Relaxed surfaces of LaMg6Zn2 (P4/mmm)

Miller indices refer to the conventional cell with roughly a = 4.4 Å, c = 10.7 Å. A slab's termination, or an adsorbate's site, needn't be the most stable one. Unless it was free, the lattice is the bulk crystal's, which may come from another functional.

A (001) slab (2 La, 12 Mg and 4 Zn atoms), relaxed in r2SCAN with the first 8 atoms held:
18
Lattice="4.543 0 0 0 4.543 0 0 0 33.2194" pbc="T T F"
La 0 0 12.758
Zn 2.271 2.271 13.969
Mg 2.271 0 15.523
Mg 0 2.271 15.523
Mg 0 0 17.696
Mg 2.271 2.271 17.696
Mg 2.271 0 19.87
Mg 0 2.271 19.87
Mg 0 0 7.924
Mg 2.271 2.271 7.93
Mg 2.271 0 10.04
Mg 0 2.271 10.04
Zn 2.271 2.271 11.558
Zn 2.271 2.271 21.427
La 0 0 22.649
Zn 2.271 2.271 23.829
Mg 2.271 0 25.328
Mg 0 2.271 25.328
